Relaxed point defects in SnMg31O32 (Pm-3m)

Each is one defect in a periodic cell, named by the atoms that it adds and removes. Nearby atoms may have rearranged, and its site needn't be the most stable one. Unless it was free, the lattice is the bulk crystal's, which may come from another functional.

Mg in place of one O atom (Mg63O63Sn2, charge -4), loosely relaxed in r2SCAN:
128
Lattice="8.4943 8.4943 0 8.4943 0 -8.4943 0 8.4943 -8.4943" pbc="T T T"
Mg 8.498 10.598 -14.882
O 12.744 12.767 -14.852
Mg 14.861 12.752 -14.869
Mg 12.775 14.87 -14.873
O 14.863 14.852 -14.854
Mg 10.618 12.762 -14.838
Mg 10.446 8.514 -14.657
O 10.605 10.76 -14.721
O 8.41 8.514 -14.487
Mg 4.278 8.495 -12.766
O 6.342 8.493 -12.751
O 10.627 12.74 -12.75
Mg 10.619 14.831 -12.769
O 12.743 14.851 -12.769
Mg 14.858 14.866 -12.753
O 8.485 6.33 -12.707
Mg 8.448 8.492 -12.656
O 10.643 8.493 -12.675
O 12.743 10.637 -12.721
Mg 14.857 10.619 -12.736
O 8.484 10.663 -12.708
Mg 10.619 10.653 -12.72
Mg 12.745 12.745 -12.744
O 14.851 12.744 -12.745
Mg 16.98 12.741 -12.745
O 4.407 8.499 -10.753
O 8.456 8.501 -10.759
O 10.607 14.709 -10.77
O 8.481 4.275 -10.664
Mg 8.475 6.317 -10.663
Mg 6.381 8.494 -10.721
O 12.735 8.493 -10.668
Mg 8.48 10.659 -10.672
O 8.486 12.697 -10.665
Mg 10.62 12.711 -10.661
Mg 4.183 6.419 -10.575
O 6.394 6.367 -10.627
O 10.602 6.386 -10.599
Mg 10.68 8.495 -10.645
Mg 14.906 8.498 -10.572
Mg 4.189 10.579 -10.581
O 6.398 10.624 -10.625
O 10.606 10.601 -10.609
Mg 12.771 10.614 -10.618
O 14.854 10.638 -10.64
O 12.743 12.717 -10.64
Mg 14.853 12.735 -10.622
Mg 8.509 14.886 -10.595
Mg 10.449 2.302 -8.495
O 8.39 2.473 -8.5
Mg 4.273 4.224 -8.497
O 6.335 4.237 -8.497
Mg 8.443 4.312 -8.498
O 10.638 4.299 -8.497
O 4.387 6.238 -8.497
O 8.434 6.204 -8.5
Mg 6.366 6.27 -8.498
Mg 10.672 6.341 -8.497
O 12.733 6.331 -8.497
Mg 2.475 8.438 -8.5
Sn 0.185 8.465 -8.494
O 6.445 8.496 -8.496
Sn 8.566 8.471 -8.495
O 10.878 8.524 -8.501
Mg 12.723 8.493 -8.497
O 14.531 8.526 -8.5
Mg 4.622 8.565 -8.498
Mg 10.686 10.635 -8.497
Mg 14.889 10.58 -8.497
Mg 6.393 10.72 -8.497
O 8.469 10.73 -8.497
O 12.736 10.671 -8.497
O 4.423 10.753 -8.495
Mg 8.45 12.631 -8.498
O 6.346 12.746 -8.497
O 10.646 12.654 -8.497
Mg 4.281 12.763 -8.496
O 8.424 14.455 -8.501
Mg 10.439 14.618 -8.5
Mg 4.278 2.119 -6.377
O 6.361 2.142 -6.354
O 4.249 4.223 -6.354
Mg 6.36 4.24 -6.373
Mg 0.016 6.393 -6.4
Mg 4.184 6.418 -6.42
O 6.394 6.367 -6.368
O 10.6 6.388 -6.395
Mg 10.678 8.496 -6.35
Mg 14.911 8.498 -6.424
Mg 4.19 10.582 -6.412
O 6.398 10.624 -6.368
O 10.606 10.601 -6.384
Mg 2.126 4.218 -6.335
O 8.481 4.276 -6.332
Mg 8.474 6.318 -6.332
Mg 6.378 8.495 -6.273
O 12.734 8.493 -6.327
Mg 8.479 10.659 -6.322
O 8.486 12.699 -6.33
O 2.114 6.217 -6.225
O 4.402 8.501 -6.242
O 8.45 8.504 -6.231
O 4.249 2.142 -4.273
Mg 6.363 2.124 -4.257
Mg 2.124 2.159 -4.275
O 8.484 6.331 -4.288
Mg 8.445 8.493 -4.335
O 10.641 8.494 -4.319
O 8.482 10.664 -4.286
O 2.134 4.246 -4.246
Mg 4.251 4.25 -4.249
O 6.357 4.249 -4.25
Mg 8.485 4.247 -4.249
Mg 2.126 6.336 -4.225
O 4.25 6.356 -4.226
Mg 6.363 6.371 -4.24
Mg 4.277 8.495 -4.229
O 6.34 8.494 -4.243
O 8.404 8.515 -2.502
O 2.108 2.265 -2.275
Mg 10.441 8.517 -2.339
Mg 2.124 4.266 -2.158
O 4.25 4.271 -2.14
Mg 6.366 4.257 -2.125
Mg 4.28 6.375 -2.121
O 6.367 6.356 -2.141
Mg 8.498 10.601 -2.112
Mg 6.434 6.431 -0.003

Mg in place of one O atom (Mg63O63Sn2, charge +5, atomic moments summing to 0.6 μB), loosely relaxed in r2SCAN:
128
Lattice="8.4943 8.4943 0 8.4943 0 -8.4943 0 8.4943 -8.4943" pbc="T T T"
O 10.583 10.626 -14.872
Mg 12.727 10.651 -14.86
O 12.731 12.746 -14.874
Mg 12.75 14.86 -14.864
O 14.869 14.868 -14.873
Mg 6.352 8.499 -14.831
Mg 14.841 12.755 -14.849
Mg 16.947 14.824 -14.827
O 8.427 8.527 -14.728
Mg 10.382 8.709 -14.458
O 6.37 8.498 -12.753
Mg 12.745 12.749 -12.754
Mg 14.841 14.845 -12.76
O 12.731 14.869 -12.751
O 8.501 6.38 -12.738
Mg 10.614 6.361 -12.692
Mg 8.425 8.492 -12.676
Mg 12.746 8.502 -12.702
O 8.495 10.619 -12.73
O 12.724 10.609 -12.748
Mg 14.851 10.631 -12.743
Mg 10.627 10.686 -12.673
O 10.607 12.745 -12.75
O 14.863 12.743 -12.747
Mg 16.979 12.742 -12.746
O 10.591 8.501 -12.612
Mg 6.377 8.484 -10.764
Mg 8.491 6.304 -10.668
O 4.294 8.524 -10.724
Mg 8.485 10.674 -10.678
Mg 16.978 10.668 -10.672
Mg 10.628 12.669 -10.69
Mg 12.728 14.855 -10.657
O 8.494 4.257 -10.618
Mg 10.617 4.269 -10.635
O 6.365 6.392 -10.607
O 10.605 6.384 -10.596
O 8.479 8.493 -10.569
Mg 10.687 8.492 -10.624
O 12.759 8.495 -10.593
O 6.369 10.603 -10.607
O 10.608 10.597 -10.601
Mg 12.765 10.618 -10.622
O 14.872 10.617 -10.621
O 8.495 12.727 -10.623
O 12.725 12.744 -10.614
Mg 14.851 12.739 -10.636
O 10.584 14.866 -10.633
Mg 4.608 8.839 -8.847
Mg 10.388 14.455 -8.716
Mg 6.358 2.162 -8.505
O 8.485 2.179 -8.502
Mg 10.665 2.257 -8.516
O 6.359 4.267 -8.5
Mg 8.486 4.254 -8.504
O 10.613 4.274 -8.499
Mg 12.754 4.292 -8.503
Mg 6.306 6.312 -8.504
Mg 10.684 6.32 -8.494
O 4.165 6.388 -8.493
O 8.484 6.419 -8.499
O 12.757 6.396 -8.499
Sn 0.159 8.491 -8.492
O 6.45 8.501 -8.504
Sn 8.503 8.488 -8.493
O 10.573 8.491 -8.496
Mg 12.799 8.491 -8.494
O 14.983 8.493 -8.497
O 8.479 10.565 -8.497
Mg 10.687 10.62 -8.496
O 12.76 10.589 -8.499
O 4.292 10.716 -8.528
Mg 6.376 10.759 -8.488
O 10.592 12.608 -8.505
O 6.371 12.749 -8.502
Mg 8.427 12.674 -8.496
Mg 12.747 12.698 -8.506
O 8.431 14.728 -8.532
Mg 6.352 14.828 -8.503
Mg 2.985 7.724 -7.726
O 2.102 6.495 -6.497
Mg 4.257 2.126 -6.375
O 6.367 2.136 -6.384
O 4.227 4.246 -6.386
Mg 6.368 4.236 -6.374
O 8.484 4.266 -6.385
Mg 10.62 4.272 -6.365
O 6.362 6.389 -6.393
O 10.605 6.389 -6.393
O 4.164 8.49 -6.391
O 8.484 8.495 -6.423
O 12.757 8.496 -6.4
O 6.365 10.603 -6.396
O 10.605 10.592 -6.388
O 8.501 12.735 -6.385
Mg 10.614 12.688 -6.365
Mg 8.438 2.209 -6.333
Mg 4.335 6.254 -6.258
Mg 8.49 6.321 -6.325
Mg 6.306 8.501 -6.316
Mg 10.685 8.49 -6.324
Mg 8.49 10.664 -6.308
O 4.239 2.14 -4.276
Mg 6.354 2.148 -4.269
O 2.114 4.27 -4.274
O 6.364 4.257 -4.261
Mg 8.48 4.254 -4.258
O 8.484 6.381 -4.27
Mg 10.62 6.361 -4.277
O 6.36 8.497 -4.271
Mg 8.487 8.5 -4.257
O 10.612 8.495 -4.278
Mg 12.755 8.499 -4.296
O 8.494 10.613 -4.26
Mg 10.617 10.63 -4.273
Mg 4.239 4.246 -4.25
O 4.228 6.383 -4.249
Mg 6.368 6.37 -4.239
Mg 10.668 8.512 -2.26
Mg 4.236 2.22 -2.224
Mg 6.355 4.265 -2.152
Mg 8.439 6.328 -2.213
Mg 6.358 8.501 -2.165
O 8.487 8.496 -2.179
O 2.121 2.116 -2.12
O 4.239 4.272 -2.143
Mg 4.258 6.371 -2.129
O 6.368 6.38 -2.139

Mg in place of one O atom (Mg63O63Sn2, charge -1, atomic moments summing to 0.7 μB), loosely relaxed in r2SCAN:
128
Lattice="8.4943 8.4943 0 8.4943 0 -8.4943 0 8.4943 -8.4943" pbc="T T T"
O 12.743 12.766 -14.866
Mg 14.867 12.765 -14.87
O 14.86 14.87 -14.866
Mg 8.443 6.439 -14.828
O 10.626 10.733 -14.755
Mg 12.7 10.706 -14.779
O 8.413 8.5 -14.611
Mg 10.594 8.518 -14.616
O 12.792 14.826 -12.852
O 10.622 12.719 -12.766
Mg 12.733 12.676 -12.807
Mg 14.909 14.885 -12.812
O 8.476 6.347 -12.717
Mg 10.605 6.349 -12.683
O 6.315 8.5 -12.721
Mg 8.434 8.522 -12.707
O 10.635 8.502 -12.659
Mg 12.757 8.498 -12.679
O 12.741 10.62 -12.719
Mg 14.867 10.614 -12.721
O 8.472 10.656 -12.709
Mg 10.584 10.651 -12.71
O 14.847 12.742 -12.743
Mg 16.967 12.744 -12.736
Mg 12.965 14.532 -10.947
O 10.799 14.626 -10.865
O 8.463 8.496 -10.774
Mg 8.469 6.343 -10.652
O 4.235 8.473 -10.73
O 12.79 12.628 -10.662
O 8.476 4.277 -10.643
Mg 10.602 4.303 -10.638
O 6.382 6.355 -10.64
O 10.601 6.393 -10.597
Mg 12.77 6.389 -10.598
Mg 6.277 8.5 -10.646
Mg 10.648 8.501 -10.627
O 12.746 8.499 -10.617
Mg 14.901 8.502 -10.556
O 6.338 10.619 -10.598
O 10.601 10.604 -10.597
Mg 12.767 10.589 -10.607
O 14.857 10.619 -10.615
Mg 8.462 10.66 -10.648
O 8.491 12.743 -10.628
Mg 10.612 12.682 -10.641
Mg 14.91 12.672 -10.6
Mg 8.436 2.153 -10.532
Mg 8.562 14.955 -10.54
Mg 3.123 7.312 -9.682
Mg 6.41 2.079 -8.474
O 8.396 2.401 -8.481
Mg 10.574 2.379 -8.466
O 6.312 4.275 -8.491
Mg 8.428 4.298 -8.468
O 10.634 4.335 -8.488
Mg 12.756 4.309 -8.492
O 4.237 6.245 -8.53
O 8.459 6.231 -8.491
Mg 6.273 6.345 -8.491
Mg 10.652 6.366 -8.489
O 12.748 6.373 -8.491
Mg 14.908 6.438 -8.487
Sn 1.34 8.486 -8.505
O 6.088 8.511 -8.472
Sn 8.442 8.498 -8.498
O 10.78 8.5 -8.489
Mg 12.787 8.503 -8.487
O 14.758 8.505 -8.486
Mg 10.652 10.627 -8.486
O 12.745 10.627 -8.486
O 4.223 10.748 -8.462
Mg 6.311 10.687 -8.492
O 8.46 10.779 -8.484
O 10.632 12.643 -8.464
O 6.318 12.737 -8.492
Mg 8.399 12.707 -8.5
Mg 12.75 12.691 -8.489
O 8.39 14.619 -8.421
Mg 4.2 8.809 -8.167
Mg 10.371 14.507 -8.097
Mg 6.414 0.02 -6.42
Mg 4.279 2.119 -6.374
O 6.362 2.136 -6.357
Mg 8.5 2.077 -6.424
Mg 6.367 4.239 -6.365
O 6.335 6.388 -6.37
O 10.603 6.394 -6.387
Mg 12.77 6.385 -6.4
Mg 10.654 8.505 -6.366
O 12.747 8.503 -6.363
O 6.339 10.622 -6.373
O 10.606 10.611 -6.38
Mg 2.122 4.172 -6.271
O 4.244 4.232 -6.346
O 8.471 4.286 -6.332
Mg 10.584 4.283 -6.34
Mg 4.216 6.35 -6.325
Mg 8.46 6.342 -6.332
Mg 6.309 8.497 -6.305
Mg 8.459 10.663 -6.335
O 8.482 12.728 -6.33
O 2.124 6.226 -6.178
O 4.23 8.526 -6.232
O 8.457 8.502 -6.228
O 10.631 8.527 -4.35
O 4.243 2.146 -4.26
Mg 6.366 2.13 -4.256
Mg 2.12 2.218 -4.321
O 8.49 6.361 -4.255
Mg 10.612 6.35 -4.312
O 6.312 8.498 -4.263
Mg 8.388 8.493 -4.303
Mg 12.748 8.502 -4.295
O 8.481 10.66 -4.272
O 2.128 4.26 -4.23
Mg 4.259 4.262 -4.228
O 6.356 4.259 -4.233
Mg 8.482 4.259 -4.239
O 4.252 6.37 -4.209
Mg 6.372 6.377 -4.209
Mg 10.331 8.882 -2.49
O 8.365 8.56 -2.401
O 2.119 2.308 -2.263
Mg 4.209 2.163 -2.14
O 4.25 4.282 -2.121
Mg 6.372 4.287 -2.118
O 6.382 6.384 -2.11

Sn in place of one O atom (Mg62O63Sn3, charge +2), loosely relaxed in r2SCAN:
128
Lattice="8.4943 8.4943 0 8.4943 0 -8.4943 0 8.4943 -8.4943" pbc="T T T"
Mg 12.715 10.607 -14.877
Mg 14.857 12.736 -14.853
O 12.75 12.752 -14.873
Mg 12.758 14.844 -14.856
O 14.852 14.858 -14.869
Mg 6.322 8.489 -14.775
Mg 8.502 10.649 -14.835
Mg 10.629 12.759 -14.823
O 8.35 8.491 -14.725
O 10.604 10.736 -14.747
Mg 10.621 8.496 -14.586
Mg 4.286 8.49 -12.764
Mg 10.63 14.812 -12.771
O 12.75 14.862 -12.765
O 8.487 6.367 -12.723
O 6.376 8.49 -12.733
Mg 8.459 8.489 -12.729
O 10.609 8.489 -12.662
O 8.487 10.612 -12.721
O 12.75 10.612 -12.731
Mg 14.856 10.631 -12.749
Mg 10.629 10.662 -12.725
O 10.615 12.736 -12.748
Mg 12.748 12.737 -12.747
O 14.869 12.737 -12.747
Mg 14.855 14.842 -12.745
O 10.605 14.734 -10.751
Mg 8.495 6.304 -10.686
O 4.364 8.491 -10.719
Mg 6.353 8.489 -10.721
Mg 10.69 8.489 -10.669
Mg 8.494 10.674 -10.685
Mg 10.63 12.713 -10.672
Mg 8.507 14.825 -10.659
O 8.486 4.268 -10.623
O 6.408 6.376 -10.614
O 10.614 6.383 -10.607
O 8.509 8.488 -10.573
O 12.747 8.49 -10.605
O 6.408 10.604 -10.614
O 10.613 10.594 -10.607
Mg 12.758 10.628 -10.641
O 14.85 10.616 -10.627
O 8.486 12.71 -10.623
O 12.749 12.719 -10.623
Mg 14.855 12.739 -10.642
Mg 12.711 14.871 -10.613
Mg 6.32 2.216 -8.501
O 8.346 2.263 -8.5
Mg 10.625 2.402 -8.5
Mg 4.285 4.227 -8.5
O 6.376 4.258 -8.5
Mg 8.459 4.261 -8.501
O 10.609 4.327 -8.501
O 4.363 6.272 -8.499
Mg 6.353 6.271 -8.501
Mg 10.691 6.32 -8.501
O 8.512 6.418 -8.502
O 12.748 6.385 -8.5
Sn 2.242 8.485 -8.501
Mg 4.567 8.505 -8.49
O 6.491 8.49 -8.503
Sn 8.526 8.491 -8.503
O 10.594 8.486 -8.501
Mg 12.766 8.489 -8.5
O 14.832 8.49 -8.5
Sn 16.854 8.489 -8.502
O 8.507 10.56 -8.5
O 12.747 10.593 -8.5
O 4.37 10.702 -8.499
Mg 6.359 10.711 -8.501
Mg 10.689 10.654 -8.501
O 10.608 12.645 -8.501
Mg 4.285 12.748 -8.5
O 6.375 12.722 -8.5
Mg 8.46 12.719 -8.5
Mg 10.628 14.566 -8.495
O 8.349 14.714 -8.501
Mg 6.321 14.763 -8.501
Mg 4.264 2.134 -6.361
O 6.357 2.122 -6.374
O 4.255 4.225 -6.378
Mg 6.361 4.245 -6.36
O 8.487 4.268 -6.378
Mg 4.219 6.375 -6.387
O 6.409 6.377 -6.388
O 10.614 6.383 -6.395
O 8.51 8.489 -6.431
O 12.748 8.49 -6.397
O 6.41 10.604 -6.387
O 10.613 10.594 -6.395
O 8.486 12.711 -6.378
Mg 2.135 4.217 -6.329
O 2.111 6.239 -6.254
Mg 0.011 6.331 -6.342
Mg 8.495 6.304 -6.316
O 4.369 8.492 -6.289
Mg 6.358 8.49 -6.28
Mg 10.69 8.489 -6.335
Mg 8.495 10.674 -6.316
O 4.255 2.118 -4.271
Mg 6.362 2.137 -4.252
Mg 2.135 2.167 -4.278
O 2.121 4.242 -4.253
Mg 4.254 4.243 -4.254
O 6.375 4.243 -4.254
Mg 8.491 4.243 -4.253
Mg 6.362 6.348 -4.255
O 8.486 6.367 -4.28
O 6.376 8.49 -4.269
Mg 8.46 8.489 -4.271
O 10.608 8.49 -4.344
O 8.486 10.611 -4.279
Mg 8.49 12.737 -4.253
Mg 2.136 6.318 -4.232
O 4.256 6.368 -4.238
Mg 4.285 8.49 -4.242
Mg 10.632 8.494 -2.421
O 2.11 2.243 -2.255
O 8.345 8.49 -2.275
Mg 2.136 4.264 -2.178
Mg 6.319 8.489 -2.228
Mg 8.503 10.648 -2.165
Mg 4.22 2.111 -2.123
Mg 6.362 4.242 -2.148
O 4.256 4.258 -2.128
Mg 4.264 6.35 -2.146
O 6.356 6.364 -2.133

Sn in place of one O atom (Mg62O63Sn3, charge +4), loosely relaxed in r2SCAN:
128
Lattice="8.4943 8.4943 0 8.4943 0 -8.4943 0 8.4943 -8.4943" pbc="T T T"
O 10.603 10.544 -14.941
Mg 10.628 12.748 -14.862
O 12.722 12.733 -14.872
Mg 12.742 14.846 -14.861
O 14.839 14.856 -14.86
Mg 6.311 8.486 -14.782
O 8.404 8.482 -14.787
Mg 14.839 12.73 -14.846
Mg 16.948 14.796 -14.803
Mg 10.652 8.383 -14.608
Mg 4.288 8.495 -12.773
O 12.721 10.612 -12.751
Mg 14.839 10.639 -12.755
O 8.478 6.37 -12.728
O 6.386 8.492 -12.745
Mg 8.471 8.483 -12.737
O 10.608 8.475 -12.686
O 8.515 10.608 -12.746
Mg 10.628 10.622 -12.735
Mg 8.503 12.744 -12.74
Mg 12.731 12.748 -12.736
O 14.847 12.741 -12.743
Mg 16.967 12.739 -12.745
O 10.612 12.755 -12.729
Mg 14.838 14.844 -12.733
O 12.709 14.873 -12.731
Mg 8.489 6.308 -10.682
O 4.334 8.518 -10.693
Mg 6.359 8.496 -10.721
Mg 10.688 8.481 -10.675
Mg 8.508 10.671 -10.687
Mg 16.948 10.68 -10.688
O 8.478 4.262 -10.62
Mg 4.238 6.409 -10.581
O 6.389 6.384 -10.607
O 10.613 6.379 -10.611
O 8.511 8.488 -10.588
O 12.746 8.489 -10.612
O 6.418 10.615 -10.619
O 10.613 10.587 -10.612
Mg 12.741 10.624 -10.638
O 14.837 10.626 -10.629
O 8.524 12.744 -10.611
Mg 10.628 12.688 -10.62
O 12.709 12.753 -10.611
Mg 14.838 12.752 -10.641
O 10.592 15.054 -10.43
Mg 10.653 2.381 -8.607
Sn 2.278 8.342 -8.646
Mg 6.31 2.21 -8.505
O 8.401 2.203 -8.509
Mg 4.287 4.219 -8.495
O 6.386 4.247 -8.498
Mg 8.471 4.254 -8.507
O 10.608 4.304 -8.514
O 4.335 6.301 -8.472
Mg 6.36 6.271 -8.495
Mg 10.688 6.314 -8.509
O 8.513 6.403 -8.502
O 12.746 6.377 -8.501
O 6.519 8.492 -8.502
Sn 8.546 8.484 -8.507
O 10.613 8.485 -8.502
Mg 12.759 8.485 -8.505
O 14.817 8.491 -8.5
Sn 16.808 8.502 -8.489
O 8.506 10.566 -8.502
Mg 10.691 10.631 -8.497
O 12.75 10.593 -8.502
O 4.324 10.659 -8.505
Mg 6.366 10.713 -8.506
O 10.601 12.609 -8.49
O 6.372 12.725 -8.5
Mg 8.447 12.7 -8.493
Mg 4.277 12.751 -8.506
O 8.383 14.736 -8.465
Mg 6.31 14.766 -8.492
Mg 4.645 8.55 -8.439
Mg 10.59 14.468 -8.282
Mg 4.272 2.127 -6.369
O 6.377 2.114 -6.382
O 4.26 4.225 -6.376
Mg 6.374 4.238 -6.357
O 8.516 4.245 -6.382
Mg 4.272 6.343 -6.361
O 6.42 6.372 -6.377
O 10.614 6.377 -6.402
O 8.508 8.488 -6.425
Mg 10.692 8.492 -6.357
O 12.751 8.488 -6.397
Mg 4.241 10.612 -6.378
O 6.388 10.598 -6.392
O 10.613 10.593 -6.396
O 8.479 12.712 -6.377
Mg 8.49 2.154 -6.342
Mg 2.136 4.175 -6.296
O 2.105 6.236 -6.254
Mg 8.509 6.303 -6.319
O 4.323 8.485 -6.333
Mg 6.366 8.485 -6.277
Mg 8.486 10.668 -6.322
O 10.601 8.5 -4.379
O 4.259 2.12 -4.272
Mg 6.374 2.14 -4.259
Mg 2.136 2.199 -4.32
O 2.12 4.244 -4.251
Mg 4.269 4.245 -4.252
O 6.395 4.245 -4.251
Mg 10.628 6.369 -4.302
O 6.372 8.491 -4.266
Mg 8.448 8.497 -4.288
O 8.479 10.613 -4.278
Mg 2.135 6.308 -4.214
Mg 6.371 6.347 -4.246
O 4.262 6.367 -4.243
O 8.524 6.379 -4.246
Mg 4.277 8.484 -4.24
Mg 10.597 8.707 -2.52
O 2.105 2.241 -2.259
O 8.38 8.525 -2.251
Mg 4.273 2.136 -2.154
Mg 2.135 4.281 -2.187
Mg 6.309 8.499 -2.225
O 4.262 4.253 -2.129
Mg 6.371 4.251 -2.15
Mg 4.265 6.354 -2.142
O 6.375 6.374 -2.122
Mg 8.484 6.356 -2.14

Sn in place of one O atom (Mg62O63Sn3, charge -2), loosely relaxed in r2SCAN:
128
Lattice="8.4943 8.4943 0 8.4943 0 -8.4943 0 8.4943 -8.4943" pbc="T T T"
O 12.753 12.767 -14.852
Mg 14.861 12.752 -14.861
Mg 12.755 14.868 -14.871
O 14.866 14.861 -14.865
Mg 8.527 10.634 -14.849
Mg 10.628 12.771 -14.825
O 10.625 10.756 -14.733
O 8.474 8.495 -14.608
Mg 10.6 8.491 -14.582
O 6.358 8.493 -12.777
Mg 10.627 14.823 -12.772
O 12.752 14.848 -12.77
Mg 14.862 14.858 -12.757
O 8.487 6.334 -12.727
Mg 8.455 8.493 -12.719
O 10.647 8.493 -12.656
O 12.753 10.633 -12.72
Mg 14.861 10.624 -12.732
O 8.488 10.652 -12.727
Mg 10.628 10.66 -12.717
O 10.628 12.741 -12.744
Mg 12.752 12.74 -12.745
O 14.86 12.741 -12.745
Mg 16.982 12.74 -12.744
O 4.382 8.489 -10.768
O 8.465 8.495 -10.793
O 10.624 14.727 -10.756
O 8.488 4.262 -10.657
Mg 8.482 6.324 -10.665
Mg 6.374 8.494 -10.723
O 12.71 8.494 -10.665
Mg 8.482 10.662 -10.666
O 8.487 12.722 -10.656
Mg 10.627 12.712 -10.663
O 6.394 6.364 -10.627
O 10.601 6.378 -10.613
Mg 10.646 8.494 -10.646
Mg 14.84 8.494 -10.608
Mg 4.221 10.6 -10.601
O 6.391 10.623 -10.626
O 10.602 10.61 -10.613
Mg 12.755 10.614 -10.617
O 14.864 10.621 -10.625
O 12.753 12.716 -10.637
Mg 14.862 12.728 -10.627
Mg 8.526 14.847 -10.637
Mg 12.717 14.877 -10.61
O 8.466 2.375 -8.499
Mg 10.605 2.412 -8.489
Mg 4.287 4.209 -8.497
O 6.359 4.213 -8.497
Mg 8.456 4.267 -8.498
O 10.646 4.336 -8.498
O 4.384 6.226 -8.498
O 8.463 6.193 -8.498
Mg 6.378 6.264 -8.497
Mg 10.645 6.346 -8.497
O 12.711 6.328 -8.497
Mg 14.843 6.385 -8.498
Sn 2.26 8.497 -8.499
Mg 4.54 8.464 -8.501
O 6.368 8.498 -8.496
Sn 8.517 8.492 -8.497
O 10.8 8.5 -8.497
Mg 12.654 8.494 -8.498
O 14.451 8.493 -8.507
Sn 16.847 8.495 -8.49
Mg 10.648 10.643 -8.497
Mg 14.84 10.603 -8.498
Mg 6.368 10.716 -8.497
O 12.713 10.661 -8.497
O 4.376 10.77 -8.495
O 8.466 10.785 -8.496
Mg 8.453 12.714 -8.498
O 10.649 12.653 -8.497
O 6.358 12.772 -8.497
O 8.473 14.603 -8.499
Mg 10.593 14.579 -8.5
Mg 4.262 2.12 -6.377
O 6.371 2.126 -6.37
O 4.259 4.223 -6.358
Mg 6.368 4.234 -6.367
Mg 0.032 6.351 -6.356
Mg 4.223 6.383 -6.386
O 6.393 6.364 -6.367
O 10.601 6.379 -6.381
Mg 14.843 8.493 -6.389
Mg 4.223 10.6 -6.392
O 6.391 10.623 -6.367
O 10.603 10.61 -6.381
Mg 2.133 4.219 -6.332
O 8.487 4.264 -6.338
Mg 8.481 6.325 -6.329
Mg 6.372 8.494 -6.272
Mg 10.647 8.495 -6.349
O 12.714 8.493 -6.332
Mg 8.481 10.662 -6.328
O 8.487 12.723 -6.339
O 2.131 6.234 -6.238
O 4.379 8.49 -6.225
O 8.464 8.496 -6.201
O 4.259 2.138 -4.275
Mg 6.367 2.129 -4.262
Mg 2.134 2.166 -4.28
O 2.133 4.247 -4.251
O 8.487 6.335 -4.267
Mg 8.453 8.494 -4.273
O 10.647 8.493 -4.339
Mg 12.782 8.493 -4.289
O 8.487 10.652 -4.268
Mg 4.258 4.246 -4.249
O 6.366 4.246 -4.25
Mg 8.488 4.246 -4.25
Mg 2.133 6.327 -4.222
O 4.258 6.353 -4.225
Mg 6.367 6.363 -4.238
Mg 4.286 8.493 -4.211
O 6.358 8.493 -4.218
O 8.466 8.497 -2.38
Mg 10.598 8.498 -2.414
O 2.13 2.258 -2.267
Mg 2.133 4.273 -2.169
Mg 0.033 2.14 -2.145
O 4.258 4.272 -2.142
Mg 6.367 4.258 -2.133
Mg 4.261 6.374 -2.122
O 6.371 6.365 -2.13
Mg 4.287 4.287 -0.003
